Relaxed structures from a DFT study of Mo(CO)2 adsorbed on Mo/N-terminated β-Mo2N(001)

They can include metastable forms and reference structures, such as a clean host or a free molecule. Learned potentials proposed many of the starting structures, and made any amorphous part.

A slab (C2Mo73N36O2), relaxed in rev-vdW-DF2 with the first 72 atoms held:
113
Lattice="12.0037 0 0 -3.0009 9.0027 0 0 0 27.5" pbc="T T F"
Mo 1.511 1.5 6
Mo 7.512 1.5 6
Mo -1.49 4.501 6
Mo 4.511 4.501 6
Mo 1.51 7.502 6
Mo 7.512 7.502 6
N 0.01 0 6.094
N 6.012 0 6.094
N 3.011 3.001 6.094
N 9.013 3.001 6.094
N 0.01 6.002 6.094
N 6.012 6.002 6.094
Mo 4.511 1.5 6.189
Mo 10.513 1.5 6.189
Mo 1.511 4.501 6.189
Mo 7.512 4.501 6.189
Mo -1.49 7.502 6.189
Mo 4.511 7.502 6.189
Mo 3.011 0 7.997
Mo 9.013 0 7.997
Mo 0.01 3.001 7.997
Mo 6.012 3.001 7.997
Mo 3.011 6.002 7.997
Mo 9.013 6.002 7.997
N 1.511 1.5 8.091
N 7.512 1.5 8.091
N -1.49 4.501 8.091
N 4.511 4.501 8.091
N 1.51 7.502 8.091
N 7.512 7.502 8.091
Mo 0.01 0 8.185
Mo 6.012 0 8.185
Mo 3.011 3.001 8.185
Mo 9.013 3.001 8.185
Mo 0.01 6.002 8.185
Mo 6.012 6.002 8.185
Mo 4.511 1.5 9.993
Mo 10.513 1.5 9.993
Mo 1.511 4.501 9.993
Mo 7.512 4.501 9.993
Mo -1.49 7.502 9.993
Mo 4.511 7.502 9.993
N 3.011 0 10.088
N 9.013 0 10.088
N 0.01 3.001 10.088
N 6.012 3.001 10.088
N 3.011 6.002 10.088
N 9.013 6.002 10.088
Mo 1.511 1.5 10.182
Mo 7.512 1.5 10.182
Mo -1.49 4.501 10.182
Mo 4.511 4.501 10.182
Mo 1.51 7.502 10.182
Mo 7.512 7.502 10.182
Mo 0.01 0 11.99
Mo 6.012 0 11.99
Mo 3.011 3.001 11.99
Mo 9.013 3.001 11.99
Mo 0.01 6.002 11.99
Mo 6.012 6.002 11.99
N 4.511 1.5 12.084
N 10.513 1.5 12.084
N 1.511 4.501 12.084
N 7.512 4.501 12.084
N -1.49 7.502 12.084
N 4.511 7.502 12.084
Mo 3.011 0 12.178
Mo 9.013 0 12.178
Mo 0.01 3.001 12.178
Mo 6.012 3.001 12.178
Mo 3.011 6.002 12.178
Mo 9.013 6.002 12.178
N -0.006 0.021 14.037
N 3.019 3.01 14.034
N 9.009 2.976 14.044
Mo 1.469 1.557 14.086
Mo 4.579 4.433 14.116
Mo -1.475 4.487 14.141
N -0.01 6.016 14.107
N 6.033 5.989 14.085
N 2.997 8.985 14.082
Mo 4.523 1.519 14.24
Mo 7.542 1.472 14.169
Mo 1.425 4.464 14.205
Mo -1.518 7.521 14.243
Mo 1.462 7.529 14.199
Mo 7.513 7.486 14.173
Mo 4.581 7.578 14.165
Mo 10.54 1.537 14.261
Mo 7.524 4.503 14.252
Mo 3.046 6.039 15.875
Mo 11.974 0.005 16.025
Mo 6.018 2.986 15.986
Mo 9.006 3.033 16.04
Mo 0.078 3.053 16.017
Mo 2.918 3.063 16.049
Mo 8.992 5.961 15.985
Mo -0.002 8.961 15.996
Mo 5.874 6.135 16.105
Mo 3.18 8.946 16.089
Mo 5.939 8.908 16.064
N 1.498 1.451 16.229
Mo 0.084 6.042 16.201
N 7.579 1.557 16.348
N 4.571 4.414 16.265
N -1.477 4.535 16.287
N 7.545 7.486 16.329
C 4.373 7.46 17.088
C 1.569 5.045 17.404
N 0.392 7.682 17.395
O 1.64 3.755 17.682
Mo 2.045 6.93 17.977
O 3.883 7.654 18.382

A slab (C2Mo73N36O2), relaxed in rev-vdW-DF2 with the first 72 atoms held:
113
Lattice="12.0037 0 0 -3.0009 9.0027 0 0 0 27.5" pbc="T T F"
Mo 1.511 1.5 6
Mo 7.512 1.5 6
Mo -1.49 4.501 6
Mo 4.511 4.501 6
Mo 1.51 7.502 6
Mo 7.512 7.502 6
N 0.01 0 6.094
N 6.012 0 6.094
N 3.011 3.001 6.094
N 9.013 3.001 6.094
N 0.01 6.002 6.094
N 6.012 6.002 6.094
Mo 4.511 1.5 6.189
Mo 10.513 1.5 6.189
Mo 1.511 4.501 6.189
Mo 7.512 4.501 6.189
Mo -1.49 7.502 6.189
Mo 4.511 7.502 6.189
Mo 3.011 0 7.997
Mo 9.013 0 7.997
Mo 0.01 3.001 7.997
Mo 6.012 3.001 7.997
Mo 3.011 6.002 7.997
Mo 9.013 6.002 7.997
N 1.511 1.5 8.091
N 7.512 1.5 8.091
N -1.49 4.501 8.091
N 4.511 4.501 8.091
N 1.51 7.502 8.091
N 7.512 7.502 8.091
Mo 0.01 0 8.185
Mo 6.012 0 8.185
Mo 3.011 3.001 8.185
Mo 9.013 3.001 8.185
Mo 0.01 6.002 8.185
Mo 6.012 6.002 8.185
Mo 4.511 1.5 9.993
Mo 10.513 1.5 9.993
Mo 1.511 4.501 9.993
Mo 7.512 4.501 9.993
Mo -1.49 7.502 9.993
Mo 4.511 7.502 9.993
N 3.011 0 10.088
N 9.013 0 10.088
N 0.01 3.001 10.088
N 6.012 3.001 10.088
N 3.011 6.002 10.088
N 9.013 6.002 10.088
Mo 1.511 1.5 10.182
Mo 7.512 1.5 10.182
Mo -1.49 4.501 10.182
Mo 4.511 4.501 10.182
Mo 1.51 7.502 10.182
Mo 7.512 7.502 10.182
Mo 0.01 0 11.99
Mo 6.012 0 11.99
Mo 3.011 3.001 11.99
Mo 9.013 3.001 11.99
Mo 0.01 6.002 11.99
Mo 6.012 6.002 11.99
N 4.511 1.5 12.084
N 10.513 1.5 12.084
N 1.511 4.501 12.084
N 7.512 4.501 12.084
N -1.49 7.502 12.084
N 4.511 7.502 12.084
Mo 3.011 0 12.179
Mo 9.013 0 12.179
Mo 0.01 3.001 12.179
Mo 6.012 3.001 12.179
Mo 3.011 6.002 12.179
Mo 9.013 6.002 12.179
N 11.987 0.022 14.03
N 3.007 3.011 14.035
N 9.023 2.999 14.039
Mo 1.448 1.565 14.073
Mo 4.589 4.431 14.122
N 0.003 6.032 14.093
N 6.027 5.984 14.055
Mo 7.5 7.502 14.14
N 3.006 8.991 14.093
Mo 4.509 1.518 14.224
Mo 7.529 1.479 14.152
Mo -1.471 4.486 14.161
Mo 1.429 4.47 14.206
Mo -1.501 7.511 14.247
Mo 1.515 7.505 14.156
Mo 4.561 7.572 14.212
Mo 10.507 1.507 14.271
Mo 7.509 4.486 14.268
Mo 2.985 0.028 15.944
Mo 3.048 5.976 15.884
Mo 6.043 2.969 15.993
Mo 8.99 3.015 16.042
Mo 0.091 3.081 16.027
Mo 2.92 3.073 16.049
Mo 9.049 5.98 15.972
Mo 5.942 8.91 16.033
Mo -2.985 8.984 16.013
Mo 5.968 6.08 16.081
N 1.491 1.476 16.216
Mo 0.185 6.053 16.194
Mo 2.961 8.82 16.196
N 7.502 1.465 16.285
N 4.587 4.416 16.268
N -1.485 4.53 16.296
N 7.576 7.49 16.265
N 0.984 8.032 17.21
C 1.504 5.023 17.438
C 3.985 7.506 17.445
O 1.598 3.71 17.68
O 5.303 7.422 17.678
Mo 2.154 6.853 18.087

A slab (C2Mo73N36O2), relaxed in rev-vdW-DF2 with the first 72 atoms held:
113
Lattice="12.0037 0 0 -3.0009 9.0027 0 0 0 27.5" pbc="T T F"
Mo 1.511 1.5 6
Mo 7.512 1.5 6
Mo -1.49 4.501 6
Mo 4.511 4.501 6
Mo 1.51 7.502 6
Mo 7.512 7.502 6
N 0.01 0 6.094
N 6.012 0 6.094
N 3.011 3.001 6.094
N 9.013 3.001 6.094
N 0.01 6.002 6.094
N 6.012 6.002 6.094
Mo 4.511 1.5 6.189
Mo 10.513 1.5 6.189
Mo 1.511 4.501 6.189
Mo 7.512 4.501 6.189
Mo -1.49 7.502 6.189
Mo 4.511 7.502 6.189
Mo 3.011 0 7.997
Mo 9.013 0 7.997
Mo 0.01 3.001 7.997
Mo 6.012 3.001 7.997
Mo 3.011 6.002 7.997
Mo 9.013 6.002 7.997
N 1.511 1.5 8.091
N 7.512 1.5 8.091
N -1.49 4.501 8.091
N 4.511 4.501 8.091
N 1.51 7.502 8.091
N 7.512 7.502 8.091
Mo 0.01 0 8.185
Mo 6.012 0 8.185
Mo 3.011 3.001 8.185
Mo 9.013 3.001 8.185
Mo 0.01 6.002 8.185
Mo 6.012 6.002 8.185
Mo 4.511 1.5 9.993
Mo 10.513 1.5 9.993
Mo 1.511 4.501 9.993
Mo 7.512 4.501 9.993
Mo -1.49 7.502 9.993
Mo 4.511 7.502 9.993
N 3.011 0 10.088
N 9.013 0 10.088
N 0.01 3.001 10.088
N 6.012 3.001 10.088
N 3.011 6.002 10.088
N 9.013 6.002 10.088
Mo 1.511 1.5 10.182
Mo 7.512 1.5 10.182
Mo -1.49 4.501 10.182
Mo 4.511 4.501 10.182
Mo 1.51 7.502 10.182
Mo 7.512 7.502 10.182
Mo 0.01 0 11.99
Mo 6.012 0 11.99
Mo 3.011 3.001 11.99
Mo 9.013 3.001 11.99
Mo 0.01 6.002 11.99
Mo 6.012 6.002 11.99
N 4.511 1.5 12.084
N 10.513 1.5 12.084
N 1.511 4.501 12.084
N 7.512 4.501 12.084
N -1.49 7.502 12.084
N 4.511 7.502 12.084
Mo 3.011 0 12.178
Mo 9.013 0 12.178
Mo 0.01 3.001 12.178
Mo 6.012 3.001 12.178
Mo 3.011 6.002 12.178
Mo 9.013 6.002 12.178
N 6.007 0.017 14.044
N 6.001 6.023 14.021
N 2.993 3.016 14.052
N 8.993 2.991 14.091
Mo 4.441 4.564 14.134
N 0.014 5.976 14.054
Mo 7.616 7.434 14.064
N -2.965 8.991 14.075
Mo 1.492 1.506 14.177
Mo 7.484 1.501 14.206
Mo 10.57 1.555 14.178
Mo 7.515 4.524 14.236
Mo 10.509 4.468 14.188
Mo 1.539 7.509 14.161
Mo 4.441 7.456 14.234
Mo 4.491 1.513 14.251
Mo 1.536 4.535 14.268
Mo -1.467 7.486 14.254
Mo 3.017 0.016 15.989
Mo 3.036 2.984 16.045
Mo 5.934 3.082 15.99
Mo -0.003 6.002 16.045
Mo 6.057 5.956 16.003
Mo 9.022 5.968 16
Mo 6.121 8.906 15.988
Mo 6.035 0.003 16.131
Mo 11.923 0.124 16.1
Mo -0.081 2.902 16.089
Mo 9.159 2.906 16.099
Mo 3.057 6.116 16.068
N 1.552 1.513 16.329
N 4.466 4.568 16.303
N 7.585 7.409 16.258
N 1.445 7.517 16.306
N 7.279 1.697 16.447
N -1.46 4.53 16.365
C 10.415 1.443 17.153
C 4.013 7.944 17.831
Mo 8.153 0.592 17.944
O 3.712 6.754 18.101
O 9.948 1.54 18.43

A slab (C2Mo73N36O2), relaxed in rev-vdW-DF2 with the first 72 atoms held:
113
Lattice="12.0037 0 0 -3.0009 9.0027 0 0 0 27.5" pbc="T T F"
Mo 1.511 1.5 6
Mo 7.512 1.5 6
Mo -1.49 4.501 6
Mo 4.511 4.501 6
Mo 1.51 7.502 6
Mo 7.512 7.502 6
N 0.01 0 6.094
N 6.012 0 6.094
N 3.011 3.001 6.094
N 9.013 3.001 6.094
N 0.01 6.002 6.094
N 6.012 6.002 6.094
Mo 4.511 1.5 6.189
Mo 10.513 1.5 6.189
Mo 1.511 4.501 6.189
Mo 7.512 4.501 6.189
Mo -1.49 7.502 6.189
Mo 4.511 7.502 6.189
Mo 3.011 0 7.997
Mo 9.013 0 7.997
Mo 0.01 3.001 7.997
Mo 6.012 3.001 7.997
Mo 3.011 6.002 7.997
Mo 9.013 6.002 7.997
N 1.511 1.5 8.091
N 7.512 1.5 8.091
N -1.49 4.501 8.091
N 4.511 4.501 8.091
N 1.51 7.502 8.091
N 7.512 7.502 8.091
Mo 0.01 0 8.185
Mo 6.012 0 8.185
Mo 3.011 3.001 8.185
Mo 9.013 3.001 8.185
Mo 0.01 6.002 8.185
Mo 6.012 6.002 8.185
Mo 4.511 1.5 9.993
Mo 10.513 1.5 9.993
Mo 1.511 4.501 9.993
Mo 7.512 4.501 9.993
Mo -1.49 7.502 9.993
Mo 4.511 7.502 9.993
N 3.011 0 10.088
N 9.013 0 10.088
N 0.01 3.001 10.088
N 6.012 3.001 10.088
N 3.011 6.002 10.088
N 9.013 6.002 10.088
Mo 1.511 1.5 10.182
Mo 7.512 1.5 10.182
Mo -1.49 4.501 10.182
Mo 4.511 4.501 10.182
Mo 1.51 7.502 10.182
Mo 7.512 7.502 10.182
Mo 0.01 0 11.99
Mo 6.012 0 11.99
Mo 3.011 3.001 11.99
Mo 9.013 3.001 11.99
Mo 0.01 6.002 11.99
Mo 6.012 6.002 11.99
N 4.511 1.5 12.084
N 10.513 1.5 12.084
N 1.511 4.501 12.084
N 7.512 4.501 12.084
N -1.49 7.502 12.084
N 4.511 7.502 12.084
Mo 3.011 0 12.178
Mo 9.013 0 12.178
Mo 0.01 3.001 12.178
Mo 6.012 3.001 12.178
Mo 3.011 6.002 12.178
Mo 9.013 6.002 12.178
N 0 0.011 14.046
N 3.018 2.994 14.016
N 6 5.981 14.044
Mo 1.495 1.486 14.129
N 9 3.009 14.053
Mo -1.493 4.519 14.144
N 0.003 6.021 14.053
Mo 7.521 7.521 14.103
N 3.037 8.982 14.065
Mo 4.502 1.476 14.213
Mo 7.51 1.478 14.167
Mo 1.529 4.5 14.207
Mo 4.517 4.477 14.195
Mo 7.567 4.586 14.244
Mo 1.515 7.491 14.151
Mo 4.582 7.569 14.247
Mo 10.454 1.474 14.26
Mo -1.491 7.467 14.256
Mo 3.109 0.024 16.042
Mo 9.003 0.04 15.994
Mo 2.91 2.87 16.045
Mo 8.971 2.997 16.046
Mo 0.049 3.077 16.022
Mo 9.035 6.035 15.976
Mo -2.99 8.993 16.034
Mo 5.93 0.123 16.105
Mo 0.133 5.861 16.088
Mo 6.082 6.086 16.076
Mo 5.816 3.089 16.163
Mo 3.109 5.799 16.185
N 1.434 1.408 16.308
N 7.503 1.539 16.34
N 10.442 4.519 16.275
N 1.594 7.415 16.252
N 7.526 7.553 16.303
C 4.469 2.09 17.406
C 2.106 4.425 17.413
N 5.06 5.135 17.363
O 4.487 0.743 17.642
O 0.764 4.424 17.647
Mo 3.945 3.931 18.208

A slab (C2Mo73N36O2), relaxed in rev-vdW-DF2 with the first 72 atoms held:
113
Lattice="12.0037 0 0 -3.0009 9.0027 0 0 0 27.5" pbc="T T F"
Mo 1.511 1.5 6
Mo 7.512 1.5 6
Mo -1.49 4.501 6
Mo 4.511 4.501 6
Mo 1.51 7.502 6
Mo 7.512 7.502 6
N 0.01 0 6.094
N 6.012 0 6.094
N 3.011 3.001 6.094
N 9.013 3.001 6.094
N 0.01 6.002 6.094
N 6.012 6.002 6.094
Mo 4.511 1.5 6.189
Mo 10.513 1.5 6.189
Mo 1.511 4.501 6.189
Mo 7.512 4.501 6.189
Mo -1.49 7.502 6.189
Mo 4.511 7.502 6.189
Mo 3.011 0 7.997
Mo 9.013 0 7.997
Mo 0.01 3.001 7.997
Mo 6.012 3.001 7.997
Mo 3.011 6.002 7.997
Mo 9.013 6.002 7.997
N 1.511 1.5 8.091
N 7.512 1.5 8.091
N -1.49 4.501 8.091
N 4.511 4.501 8.091
N 1.51 7.502 8.091
N 7.512 7.502 8.091
Mo 0.01 0 8.185
Mo 6.012 0 8.185
Mo 3.011 3.001 8.185
Mo 9.013 3.001 8.185
Mo 0.01 6.002 8.185
Mo 6.012 6.002 8.185
Mo 4.511 1.5 9.993
Mo 10.513 1.5 9.993
Mo 1.511 4.501 9.993
Mo 7.512 4.501 9.993
Mo -1.49 7.502 9.993
Mo 4.511 7.502 9.993
N 3.011 0 10.088
N 9.013 0 10.088
N 0.01 3.001 10.088
N 6.012 3.001 10.088
N 3.011 6.002 10.088
N 9.013 6.002 10.088
Mo 1.511 1.5 10.182
Mo 7.512 1.5 10.182
Mo -1.49 4.501 10.182
Mo 4.511 4.501 10.182
Mo 1.51 7.502 10.182
Mo 7.512 7.502 10.182
Mo 0.01 0 11.99
Mo 6.012 0 11.99
Mo 3.011 3.001 11.99
Mo 9.013 3.001 11.99
Mo 0.01 6.002 11.99
Mo 6.012 6.002 11.99
N 4.511 1.5 12.084
N 10.513 1.5 12.084
N 1.511 4.501 12.084
N 7.512 4.501 12.084
N -1.49 7.502 12.084
N 4.511 7.502 12.084
Mo 3.011 0 12.178
Mo 9.013 0 12.178
Mo 0.01 3.001 12.178
Mo 6.012 3.001 12.178
Mo 3.011 6.002 12.178
Mo 9.013 6.002 12.178
Mo 7.5 1.53 14.025
N 3.013 3.007 14.048
N 0.025 6.011 14.047
N 6.025 6.003 14.044
N 9.024 2.987 14.069
Mo -1.486 4.505 14.075
Mo 4.439 4.56 14.086
N -2.974 8.991 14.063
N 3.019 8.992 14.054
Mo 1.525 1.5 14.162
Mo 4.491 1.454 14.227
Mo 7.572 4.524 14.246
Mo 1.505 7.533 14.18
Mo 7.561 7.457 14.172
Mo 10.544 1.531 14.267
Mo 1.522 4.5 14.262
Mo -1.507 7.476 14.262
Mo 4.49 7.463 14.252
Mo 6.084 8.926 15.935
Mo 3.073 0.081 16.038
Mo -0.011 2.987 15.966
Mo 5.941 3.043 16.034
Mo 0.041 6.006 16.039
Mo 3.041 6.024 15.998
Mo 6.03 5.991 16.027
Mo 9.036 5.971 15.986
Mo 8.974 8.985 16.047
N 7.641 1.304 16.09
Mo 3.045 2.894 16.074
Mo 2.938 8.959 16.114
N -1.438 4.515 16.217
N 1.441 1.486 16.287
Mo 9.026 3.072 16.278
N 4.471 4.537 16.267
N 1.478 7.44 16.367
N 7.567 7.415 16.373
C 4.997 1.424 17.71
O 3.7 1.464 17.728
Mo 6.903 1.896 17.87
C 8.684 3.156 18.206
O 8.199 3.064 19.336
